Relaxed structures: amorphous Mg50Al31Si19 oxide

A learned potential made each cell by melting and quenching, and set its density. DFT then relaxed only the atoms.

A cell of the glass (Al10Mg17O46Si7), relaxed in r2SCAN:
80
Lattice="9.8753 0 0 0 9.8753 0 0 0 9.8753" pbc="T T T"
Mg 3.919 2.587 0.004
Mg 0.035 5.625 0.215
O 5.427 3.805 0.352
O 0.366 3.486 0.539
O 1.433 8.522 0.479
O 3.923 0.712 0.6
Mg 9.803 9.761 0.667
Si 8.61 3.26 1.034
O 8.195 4.845 1.004
Si 2.235 7.235 1.089
O 6.904 7.782 1.45
O 3.371 3.61 1.741
O 1.009 6.381 1.796
Si 4.914 4.098 1.874
Mg 2.911 0.053 2.081
O 1.263 1.245 2.079
Mg 1.59 3.212 2.231
O 3.231 7.904 2.193
Mg 7.208 6 2.272
O 5.299 5.59 2.35
O 8.515 2.527 2.456
O 9.222 9.239 2.568
O 5.675 3.102 2.91
Mg 7.421 8.679 3.024
Al 0.387 0.499 3.381
Mg 4.456 7.005 3.404
Mg 0.262 7.371 3.422
O 3.664 1.037 3.841
O 8.246 6.917 3.76
O 1.274 4.14 3.922
Al 7.964 2.168 4.102
O 1.612 9.316 4.126
Al 5.029 2.149 4.178
O 5.97 7.996 4.161
O 6.52 1.157 4.469
O 9.484 1.344 4.705
O 3.509 5.7 4.661
Si 1.98 5.187 4.934
Si 2.804 0.18 5.003
O 8.316 3.575 5.056
O 1.044 6.52 5.188
Al 7.167 7.035 5.212
Mg 0.391 3.183 5.504
O 6.203 5.507 5.455
Mg 5.738 9.421 5.503
O 4.554 3.143 5.564
O 3.847 9.106 5.706
Al 4.606 4.887 5.832
O 2.04 1.224 6.036
Al 7.579 4.631 6.16
O 2.008 4.314 6.313
O 8.446 6.128 6.368
O 7.056 8.324 6.446
Mg 0.168 0.78 6.683
Al 0.142 6.758 6.748
Mg 3.307 2.46 6.973
O 0.059 8.559 7.022
O 8.087 0.791 7.278
O 9.742 2.806 7.468
O 4.321 5.332 7.532
Al 8.215 8.967 7.549
O 7.095 3.774 7.59
Al 8.05 2.362 8
O 4.57 1.463 8.135
Mg 2.41 5.062 8.223
O 0.704 6.088 8.26
O 3.543 8.834 8.446
Mg 1.607 8.908 8.473
Mg 4.335 7.078 8.55
O 2.455 3.143 8.695
Mg 5.971 4.836 8.753
O 0.72 0.753 8.865
Al 0.862 2.492 8.929
O 6.208 6.747 9.028
Si 4.471 0.145 9.056
O 8.331 8.474 9.25
O 5.928 9.318 9.308
O 8.111 2.265 9.746
O 2.962 6.359 9.798
Si 6.827 8.041 9.766

A cell of the glass (Al10Mg17O44Si6), relaxed in r2SCAN:
77
Lattice="9.7224 0 0 0 9.7224 0 0 0 9.7224" pbc="T T T"
Al 2.195 6.314 0.033
O 6.445 1.691 0.092
Mg 7.321 3.454 0.062
Mg 6.758 9.364 0.158
Si 4.849 1.67 0.307
Al 0.604 4.27 0.303
O 1.881 8.032 0.399
O 2.275 4.609 0.833
O 1.767 1.594 0.854
O 9.071 3.275 1.043
O 5.86 4.387 1.002
O 3.989 6.5 1.01
Mg 9.605 1.224 1.192
Mg 6.093 6.41 1.24
Mg 3.908 8.502 1.191
O 4.592 1.995 1.905
O 5.792 8.747 1.866
O 9.473 8.835 2.031
Al 1.409 8.313 2.06
Al 5.604 3.433 2.475
Mg 3.065 5.289 2.545
Mg 2.757 1.526 2.592
O 2.731 9.27 2.656
O 1.577 6.822 2.959
Mg 8.922 3.374 3.065
O 6.386 6.639 3.215
O 9.42 1.438 3.316
O 7.059 3.46 3.346
O 8.98 5.381 3.413
Si 6.092 8.223 3.377
O 4.379 4.156 3.471
Al 8.943 9.458 3.598
O 1.672 4.461 3.787
Si 0.721 5.768 3.883
O 7.327 9.048 4.115
Mg 7.262 5.287 4.346
O 4.9 8.51 4.423
Mg 3.048 8.982 4.572
O 2.534 1.255 4.779
O 0.367 9.077 4.886
Mg 0.548 1.44 5.175
Al 4.493 4.329 5.188
O 3.619 5.772 5.529
O 0.757 6.286 5.453
O 0.339 3.314 5.786
O 6.11 4.078 5.765
Mg 1.856 4.561 5.856
Mg 5.937 9.233 5.956
O 3.414 3.302 6.146
Al 0.775 7.908 6.143
Si 3.284 1.707 6.175
O 4.604 0.84 6.376
O 7.532 6.051 6.387
O 2.512 8.212 6.407
Al 3.624 6.833 6.875
O 9.186 1.216 6.986
Si 6.842 4.745 7.05
Al 9.388 2.95 7.305
O 4.93 7.9 7.309
O 2.384 1.246 7.498
O 7.182 9.213 7.466
O 9.631 8.316 7.614
O 7.889 3.714 7.837
Mg 3.689 9.378 7.783
Si 8.692 9.647 7.822
Mg 6.676 7.198 7.86
O 5.821 5.262 8.175
O 2.94 5.921 8.206
O 0.908 3.284 8.539
Al 2.248 2.197 9.016
O 3.956 2.744 9.16
O 8.748 0.166 9.435
Mg 4.318 4.767 9.373
O 4.377 0.165 9.572
O 0.363 5.946 9.639
O 7.273 7.425 9.697
Mg 9.254 7.702 9.705

A cell of the glass (Al12Mg17O47Si6), relaxed in r2SCAN:
82
Lattice="9.9162 0 0 0 9.9162 0 0 0 9.9162" pbc="T T T"
O 4.265 2.477 0.022
O 8.505 6.3 0.133
Mg 6.432 6.288 0.521
O 5.99 4.307 0.609
O 4.071 8.985 0.578
O 6.897 1.738 0.659
O 3.115 5.049 0.987
O 1.218 7.702 0.983
O 6.666 8.898 1.113
Al 0.823 9.439 1.055
O 9.008 9.619 1.13
Mg 3.234 1.219 1.202
Si 1.715 4.196 1.2
Al 9.746 6.623 1.344
Mg 3.259 7.156 1.309
O 5.13 6.626 1.938
O 0.739 5.238 2.047
O 1.856 2.83 2.057
Mg 4.705 4.668 2.221
Al 5.155 8.919 2.204
Al 7.906 8.858 2.393
O 4.842 0.773 2.547
O 1.451 0.148 2.605
Mg 6.798 1.682 2.558
O 8.751 7.271 2.686
Mg 0.375 1.841 3.004
O 3.679 8.294 3.153
O 5.677 3.206 3.388
O 8.011 0.375 3.492
O 8.294 3.061 3.542
O 6.405 8.386 3.58
Al 2.243 9.051 3.801
Mg 1.576 5.805 4.009
Mg 5.03 6.832 3.988
O 3.618 5.279 4.118
O 6.874 5.455 4.103
Si 6.981 3.821 4.175
Mg 4.61 1.62 4.293
Al 8.175 6.645 4.261
O 1.42 7.695 4.466
O 0.766 2.005 4.895
O 9.518 5.627 4.919
Al 7.216 9.472 4.921
O 2.8 0.299 5.125
O 3.371 2.759 5.386
O 8.228 8.008 5.371
O 5.645 0.378 5.481
Mg 8.82 2.305 5.464
Si 2.115 1.727 5.73
O 6.927 3.235 5.691
Al 3.416 4.53 5.721
O 4.994 7.239 5.933
Mg 0.214 7.815 5.929
O 1.709 4.902 5.996
Mg 4.271 9.009 5.99
O 8.061 0.628 6.223
Si 0.149 5.063 6.38
O 9.324 3.732 6.913
Mg 6.348 1.281 7.118
O 0.611 9.247 7.084
O 1.895 1.789 7.323
O 4.205 4.923 7.299
Mg 7.406 4.043 7.386
Al 5.341 6.347 7.369
O 9.818 6.343 7.371
Al 8.974 9.807 7.535
O 7.05 5.897 7.674
O 3.746 9.11 7.851
Mg 2.058 9.892 8.12
O 6.272 2.839 8.289
Al 8.412 6.836 8.369
O 8.208 8.555 8.5
O 6.025 0.01 8.692
O 8.803 1.145 8.745
Mg 0.567 2.191 8.827
O 5.23 7.249 8.932
Mg 3.394 4.033 8.994
Si 4.837 8.861 9.032
O 1.378 3.823 9.561
Al 7.602 0.103 9.802
O 1.607 0.65 9.878
Si 5.883 2.813 9.859

A cell of the glass (Al10Mg17O46Si7), relaxed in r2SCAN:
80
Lattice="9.8753 0 0 0 9.8753 0 0 0 9.8753" pbc="T T T"
Mg 0.678 7.342 0.025
O 7.652 8.167 0
O 2.597 7.843 0.076
Si 0.453 2.017 0.265
Mg 3.734 2.096 0.448
Mg 7.332 3.148 0.61
Mg 4.782 4.77 0.797
O 9.414 5.712 0.779
O 1.823 1.412 0.915
O 2.881 4.124 0.999
O 4.999 7.222 1.021
Mg 2.495 9.472 1.146
Mg 7.488 6.439 1.176
O 9.131 2.263 1.34
O 6.781 0.603 1.553
O 6.517 4.736 1.657
O 0.604 8.489 1.799
Mg 8.444 9.112 1.907
Mg 1.043 4.863 2.065
O 4.559 2.087 2.252
Si 5.927 1.325 2.745
Mg 5.104 8.167 2.765
O 7.402 7.538 2.858
O 3.049 8.945 3.217
Mg 8.867 2.132 3.284
O 1.943 6.285 3.269
Al 1.477 7.994 3.274
O 6.879 2.469 3.417
Mg 3.163 2.807 3.437
Mg 6.05 4.296 3.585
O 5.402 0.113 3.701
O 8.84 0.2 3.714
O 0.528 3.43 3.743
O 3.976 4.444 4.071
Si 7.115 7.106 4.413
Al 3.852 0.037 4.6
O 5.515 7.399 4.574
O 7.309 5.51 4.73
Al 2.769 5.568 4.706
O 0.663 8.334 4.823
O 3.157 1.598 4.966
Si 9.186 9.235 5.045
Si 0.387 3.714 5.392
O 8.007 8.084 5.418
O 1.192 5.138 5.579
O 8.703 3.632 5.934
O 3.506 6.317 6.127
O 4.177 9.095 6.119
O 1.069 2.586 6.306
Al 4.866 7.449 6.329
O 9.305 0.308 6.368
Al 7.46 4.947 6.566
Al 2.741 2.102 6.718
O 6.101 3.678 6.976
O 6.205 6.37 7.006
Mg 0.758 6.55 6.951
O 4.503 1.559 7.338
Mg 4.529 4.955 7.268
Mg 8.625 2.15 7.515
O 8.768 5.814 7.526
O 2.238 0.476 7.553
O 3.095 3.595 7.742
Al 0.563 9.834 7.712
Al 3.919 9.777 7.888
Si 5.744 2.413 8.002
Mg 7.998 7.566 7.983
O 0.187 8.168 8.057
O 6.89 1.275 8.233
O 4.64 8.089 8.246
O 1.225 5.721 8.666
O 8.203 3.654 8.829
O 9.777 1.079 8.911
Al 9.491 4.835 9.019
Al 2.389 4.474 9.119
O 3.976 5.692 9.071
O 5.377 3.043 9.496
O 0.845 3.461 9.472
Si 4.048 7.27 9.565
O 4.231 0.261 9.692
Mg 6.307 9.727 9.679

A cell of the glass (Al10Mg17O46Si7), relaxed in r2SCAN:
80
Lattice="9.8753 0 0 0 9.8753 0 0 0 9.8753" pbc="T T T"
O 0.853 7.079 0.653
Al 8.536 0.641 0.983
Si 4.315 0.714 1.246
Mg 9.063 4.708 1.179
O 2.72 0.817 1.314
O 1.086 3.96 1.318
Al 6.365 8.385 1.413
Al 5.904 3.536 1.615
O 4.782 9.132 1.834
O 7.475 9.567 2.039
O 7.601 3.568 2.091
O 9.344 1.571 2.204
O 5.105 1.942 2.178
O 6.585 6.869 2.26
Si 0.853 7.269 2.279
Mg 1.145 0.574 2.451
O 5.078 4.681 2.641
O 0.227 8.665 2.787
O 0.004 5.952 2.899
O 2.38 7.205 2.877
Mg 1.24 4.275 3.239
Si 5.814 5.94 3.33
Al 8.362 2.468 3.398
Mg 3.839 8.542 3.441
Mg 8.494 9.208 3.728
Al 5.171 1.818 4.004
O 9.559 3.526 4.165
O 4.797 6.92 4.211
O 1.727 0.989 4.279
O 4.557 0.23 4.398
O 6.635 2.559 4.619
Mg 8.81 5.357 4.584
O 6.796 5.472 4.566
O 8.514 1.061 4.66
O 2.533 4.728 4.738
Mg 2.85 6.581 4.668
O 3.904 2.497 5.06
Al 3.088 0.747 5.299
Mg 0.368 1.871 5.367
O 7.98 8.084 5.357
O 2.752 8.347 5.473
Mg 6.112 7.26 5.777
Si 3.05 3.659 5.852
Al 7.573 1.711 6.124
Mg 6.085 4.236 6.07
O 1.784 2.911 6.45
O 9.218 5.294 6.453
Si 8.499 8.764 6.758
O 9.039 2.344 6.915
O 4.129 4.268 6.945
O 7.337 0.076 7.023
Si 3.221 8.599 7.02
O 0.03 9.501 7.003
O 3.143 0.398 7.077
O 4.771 8.092 7.103
O 6.545 2.746 7.265
O 6.492 5.882 7.276
Mg 0.309 3.88 7.381
Al 8.202 5.846 7.722
O 8.585 7.572 7.926
O 2.286 7.998 8.201
Mg 9.516 1.101 8.344
Mg 5.481 7.039 8.585
Mg 6.301 0.214 8.692
O 1.403 4.876 8.738
Al 7.268 3.143 8.828
Al 4.381 4.294 8.8
Mg 2.829 1.301 8.933
Mg 0.38 8.266 8.886
O 1.003 2.298 9.032
O 8.377 4.571 9.042
O 4.168 5.905 9.336
Mg 2.362 6.454 9.42
O 7.704 1.57 9.532
O 4.702 0.867 9.568
O 3.238 3.224 9.592
O 6.419 8.357 9.582
Si 1.649 3.606 9.722
O 5.832 3.724 9.727
O 9.721 9.769 9.869

A cell of the glass (Al10Mg17O44Si6), relaxed in r2SCAN:
77
Lattice="9.7224 0 0 0 9.7224 0 0 0 9.7224" pbc="T T T"
O 9.263 2.38 0.185
O 7.182 7.29 0.647
Al 0.139 0.838 0.687
O 8.624 5.245 0.719
O 1.634 4.288 0.768
Al 9.71 3.853 1.005
Mg 2.8 2.745 1.136
Al 2.957 9.631 1.138
Al 7.096 9.006 1.169
O 4.401 4.008 1.338
Mg 2.96 5.605 1.301
O 1.661 1.025 1.52
O 4.305 0.991 1.625
O 8.715 9.571 1.597
Si 7.832 6.227 1.737
O 2.757 8.094 1.887
O 9.384 3.38 2.633
O 6.703 5.504 2.687
O 6.11 8.924 2.653
O 8.749 6.919 2.871
Mg 5.488 3.923 3.013
Al 5.146 0.628 3.157
O 2.354 5.976 3.174
Si 2.567 7.591 3.406
Mg 9.296 8.77 3.379
Mg 5.61 7.045 3.643
O 6.131 1.962 3.92
Si 0.337 3.113 4.044
O 1.964 3.359 4.156
O 1.309 8.278 4.156
O 3.926 7.777 4.255
Mg 8.275 5.648 4.371
O 4.015 0.727 4.501
O 4.528 4.872 4.478
O 0.154 1.584 4.617
Al 2.779 4.928 4.56
O 9.238 4.12 5.014
O 8.165 9.055 5.065
Mg 2.206 1.33 5.21
Mg 7.949 1.363 5.195
O 6.756 6.731 5.234
Al 5.138 1.963 5.588
O 2.048 5.717 5.975
Mg 1.226 7.563 6.019
Si 7.824 7.745 5.967
Mg 4.167 8.873 5.959
O 9.115 6.739 6.086
O 6.159 3.366 6.189
O 3.567 2.373 6.305
Mg 5.328 5.376 6.319
O 5.637 0.498 6.57
Mg 0.409 4.75 6.605
O 2.206 9.456 6.602
O 4.51 7.247 7.004
O 7.935 1.582 7.28
O 1.424 3.19 7.326
O 7.385 8.186 7.483
Al 6.925 0.188 7.72
Si 2.999 3.045 7.661
Al 7.08 3.356 7.68
O 8.661 4.176 7.798
O 3.814 4.449 7.858
Mg 3.046 6.303 7.881
Mg 9.634 2.245 8.033
O 1.46 7.509 8.055
O 6.294 5.424 8.232
Si 1.865 9.088 8.183
Mg 8.122 5.87 8.62
O 0.602 0.272 8.74
Mg 5.543 7.285 8.666
O 3.273 2.204 9.003
O 6.024 3.033 9.057
O 3.156 9.251 9.163
Al 5.003 4.563 9.335
O 6.384 0.004 9.414
Mg 5.01 1.466 9.531
O 4.19 6.22 9.651
